Relaxed surfaces of Co2NiCuAl6 (P3m1)

Miller indices refer to the conventional cell with roughly a = 4.0 Å, c = 9.8 Å. A slab's termination, or an adsorbate's site, needn't be the most stable one. Unless it was free, the lattice is the bulk crystal's, which may come from another functional.

A (11-20) slab (30 Al, 10 Co, 5 Cu and 5 Ni atoms), relaxed in r2SCAN:
50
Lattice="6.9502 0 0 0 9.7854 0 0 0 22.1654" pbc="T T F"
Al 2.279 3.116 6.994
Al 0.063 5.058 7.012
Cu 4.595 4.191 7.092
Co 2.359 5.547 7.121
Al 4.588 6.659 7.131
Al 2.322 8.023 7.07
Al 0.015 9.784 7.068
Co 2.327 0.658 7.153
Al 4.543 1.68 7.164
Ni 4.602 9.072 7.171
Al 5.818 3.124 9.049
Co 5.812 5.564 9.048
Al 1.178 6.616 9.035
Al 3.462 0.01 9.12
Co 5.794 0.705 9.055
Al 1.173 1.648 9.051
Cu 1.162 4.153 9.103
Al 3.472 5.09 9.097
Al 5.817 8.039 9.082
Ni 1.149 9.033 9.101
Al 6.948 0.074 11.083
Co 2.315 0.698 11.083
Al 4.649 1.652 11.083
Al 2.324 3.104 11.083
Cu 4.662 4.159 11.083
Al 6.948 5.162 11.083
Co 2.32 5.556 11.083
Al 4.631 6.632 11.083
Al 2.297 8.024 11.083
Ni 4.654 9.043 11.083
Al 3.462 0.01 13.046
Co 5.794 0.705 13.111
Al 1.173 1.648 13.114
Al 5.818 3.124 13.116
Cu 1.162 4.153 13.063
Al 3.472 5.09 13.068
Co 5.812 5.564 13.117
Al 1.178 6.616 13.131
Al 5.817 8.039 13.083
Ni 1.149 9.033 13.065
Co 2.327 0.658 15.012
Al 4.543 1.68 15.001
Co 2.359 5.547 15.044
Al 4.588 6.659 15.034
Ni 4.602 9.072 14.995
Cu 4.595 4.191 15.073
Al 2.322 8.023 15.095
Al 0.015 9.784 15.097
Al 2.279 3.116 15.172
Al 0.063 5.058 15.153

A (11-20) slab with CH3 added as an adsorbate (30 Al, 1 C, 10 Co, 5 Cu, 3 H and 5 Ni atoms), relaxed in r2SCAN with the first 30 atoms held:
54
Lattice="6.9502 0 0 0 9.7854 0 0 0 22.1654" pbc="T T F"
Al 2.279 3.116 5.744
Cu 4.595 4.191 5.842
Al 0.063 5.058 5.762
Al 2.322 8.023 5.82
Al 0.015 9.784 5.818
Co 2.327 0.658 5.903
Al 4.543 1.68 5.914
Co 2.359 5.547 5.871
Al 4.588 6.659 5.881
Ni 4.602 9.072 5.921
Co 5.794 0.705 7.805
Al 1.173 1.648 7.801
Al 5.818 3.124 7.799
Al 3.472 5.09 7.847
Co 5.812 5.564 7.798
Al 1.178 6.616 7.785
Al 5.817 8.039 7.832
Al 3.462 0.01 7.87
Cu 1.162 4.153 7.853
Ni 1.149 9.033 7.851
Al 6.948 0.074 9.833
Co 2.315 0.698 9.833
Al 4.649 1.652 9.833
Al 2.324 3.104 9.833
Cu 4.662 4.159 9.833
Al 6.948 5.162 9.833
Co 2.32 5.556 9.833
Al 4.631 6.632 9.833
Al 2.297 8.024 9.833
Ni 4.654 9.043 9.833
Cu 1.163 4.151 11.814
Al 3.468 5.106 11.811
Ni 1.165 9.041 11.814
Al 3.469 9.778 11.819
Co 5.783 0.719 11.86
Al 1.188 1.638 11.876
Al 5.837 3.128 11.852
Co 5.802 5.566 11.863
Al 1.149 6.614 11.851
Al 5.795 8.059 11.861
Al 4.544 1.696 13.716
Al 0.038 0.005 13.809
Cu 4.582 4.185 13.819
Co 2.346 5.551 13.78
Al 4.575 6.652 13.778
Al 2.284 7.984 13.784
Co 2.355 0.623 13.86
Al 2.266 3.135 13.881
Al 0.048 5.077 13.898
Ni 4.596 9.086 13.851
C 3.802 0.542 15.437
H 2.713 0.588 15.722
H 4.2 9.41 15.902
H 4.268 1.386 15.967

A (11-20) slab with CH3 added as an adsorbate (30 Al, 1 C, 10 Co, 5 Cu, 3 H and 5 Ni atoms), relaxed in r2SCAN with the first 30 atoms held:
54
Lattice="6.9502 0 0 0 9.7854 0 0 0 22.1654" pbc="T T F"
Al 2.279 3.116 5.744
Cu 4.595 4.191 5.842
Al 0.063 5.058 5.762
Al 2.322 8.023 5.82
Al 0.015 9.784 5.818
Co 2.327 0.658 5.903
Al 4.543 1.68 5.914
Co 2.359 5.547 5.871
Al 4.588 6.659 5.881
Ni 4.602 9.072 5.921
Co 5.794 0.705 7.805
Al 1.173 1.648 7.801
Al 5.818 3.124 7.799
Al 3.472 5.09 7.847
Co 5.812 5.564 7.798
Al 1.178 6.616 7.785
Al 5.817 8.039 7.832
Al 3.462 0.01 7.87
Cu 1.162 4.153 7.853
Ni 1.149 9.033 7.851
Al 6.948 0.074 9.833
Co 2.315 0.698 9.833
Al 4.649 1.652 9.833
Al 2.324 3.104 9.833
Cu 4.662 4.159 9.833
Al 6.948 5.162 9.833
Co 2.32 5.556 9.833
Al 4.631 6.632 9.833
Al 2.297 8.024 9.833
Ni 4.654 9.043 9.833
Al 3.458 0.058 11.798
Cu 1.168 4.152 11.809
Al 3.484 5.106 11.815
Al 5.808 8.038 11.832
Co 5.812 0.705 11.872
Al 1.182 1.644 11.872
Al 5.825 3.119 11.859
Co 5.825 5.558 11.859
Al 1.166 6.607 11.859
Ni 1.148 9.033 11.854
Al 4.514 1.667 13.716
Al 2.395 7.99 13.723
Ni 4.588 9.054 13.726
Cu 4.624 4.19 13.823
Co 2.376 5.555 13.785
Al 4.629 6.635 13.808
Al 6.917 0.003 13.856
Co 2.31 0.675 13.851
Al 2.327 3.16 13.864
Al 0.081 5.071 13.907
C 0.924 0.467 15.595
H 2.023 0.701 15.697
H 0.408 1.311 16.056
H 0.784 9.374 16.23

A (11-20) slab with CH3 added as an adsorbate (30 Al, 1 C, 10 Co, 5 Cu, 3 H and 5 Ni atoms), relaxed in r2SCAN with the first 30 atoms held:
54
Lattice="6.9502 0 0 0 9.7854 0 0 0 22.1654" pbc="T T F"
Al 2.279 3.116 5.744
Cu 4.595 4.191 5.842
Al 0.063 5.058 5.762
Al 2.322 8.023 5.82
Al 0.015 9.784 5.818
Co 2.327 0.658 5.903
Al 4.543 1.68 5.914
Co 2.359 5.547 5.871
Al 4.588 6.659 5.881
Ni 4.602 9.072 5.921
Co 5.794 0.705 7.805
Al 1.173 1.648 7.801
Al 5.818 3.124 7.799
Al 3.472 5.09 7.847
Co 5.812 5.564 7.798
Al 1.178 6.616 7.785
Al 5.817 8.039 7.832
Al 3.462 0.01 7.87
Cu 1.162 4.153 7.853
Ni 1.149 9.033 7.851
Al 6.948 0.074 9.833
Co 2.315 0.698 9.833
Al 4.649 1.652 9.833
Al 2.324 3.104 9.833
Cu 4.662 4.159 9.833
Al 6.948 5.162 9.833
Co 2.32 5.556 9.833
Al 4.631 6.632 9.833
Al 2.297 8.024 9.833
Ni 4.654 9.043 9.833
Al 5.84 3.137 11.837
Cu 1.16 4.162 11.815
Al 3.47 5.07 11.807
Al 5.815 8.056 11.83
Al 3.489 9.744 11.804
Co 5.81 0.711 11.875
Al 1.185 1.653 11.858
Co 5.815 5.577 11.865
Al 1.183 6.619 11.872
Ni 1.142 9.039 11.859
Al 4.498 1.722 13.623
Co 2.348 0.689 13.737
Al 4.558 6.63 13.73
Cu 4.596 4.196 13.818
Co 2.354 5.559 13.783
Al 2.349 8.035 13.808
Ni 4.621 9.069 13.833
Al 0.031 0.055 13.889
Al 2.26 3.142 13.922
Al 0.057 5.074 13.909
C 6.028 9.313 15.612
H 4.945 9.05 15.718
H 6.574 8.479 16.055
H 6.144 0.404 16.256

A (11-20) slab with CH3 added as an adsorbate (30 Al, 1 C, 10 Co, 5 Cu, 3 H and 5 Ni atoms), relaxed in r2SCAN with the first 30 atoms held:
54
Lattice="6.9502 0 0 0 9.7854 0 0 0 22.1654" pbc="T T F"
Al 2.279 3.116 5.744
Cu 4.595 4.191 5.842
Al 0.063 5.058 5.762
Al 2.322 8.023 5.82
Al 0.015 9.784 5.818
Co 2.327 0.658 5.903
Al 4.543 1.68 5.914
Co 2.359 5.547 5.871
Al 4.588 6.659 5.881
Ni 4.602 9.072 5.921
Co 5.794 0.705 7.805
Al 1.173 1.648 7.801
Al 5.818 3.124 7.799
Al 3.472 5.09 7.847
Co 5.812 5.564 7.798
Al 1.178 6.616 7.785
Al 5.817 8.039 7.832
Al 3.462 0.01 7.87
Cu 1.162 4.153 7.853
Ni 1.149 9.033 7.851
Al 6.948 0.074 9.833
Co 2.315 0.698 9.833
Al 4.649 1.652 9.833
Al 2.324 3.104 9.833
Cu 4.662 4.159 9.833
Al 6.948 5.162 9.833
Co 2.32 5.556 9.833
Al 4.631 6.632 9.833
Al 2.297 8.024 9.833
Ni 4.654 9.043 9.833
Al 3.468 0.006 11.789
Al 3.489 5.05 11.8
Al 5.844 8.056 11.802
Ni 1.155 9.04 11.811
Co 5.806 0.709 11.854
Al 1.18 1.648 11.857
Al 5.819 3.129 11.851
Cu 1.152 4.159 11.86
Co 5.823 5.57 11.909
Al 1.19 6.623 11.891
Al 4.542 1.658 13.718
Al 4.563 6.703 13.666
Ni 4.613 9.078 13.738
Co 2.334 0.672 13.758
Cu 4.614 4.186 13.833
Co 2.398 5.571 13.758
Al 0.023 0.017 13.85
Al 2.327 3.113 13.878
Al 2.318 8.055 13.852
Al 0.081 5.078 13.971
C 6.235 4.583 15.769
H 5.174 4.307 15.896
H 6.821 3.768 16.198
H 6.367 5.474 16.392
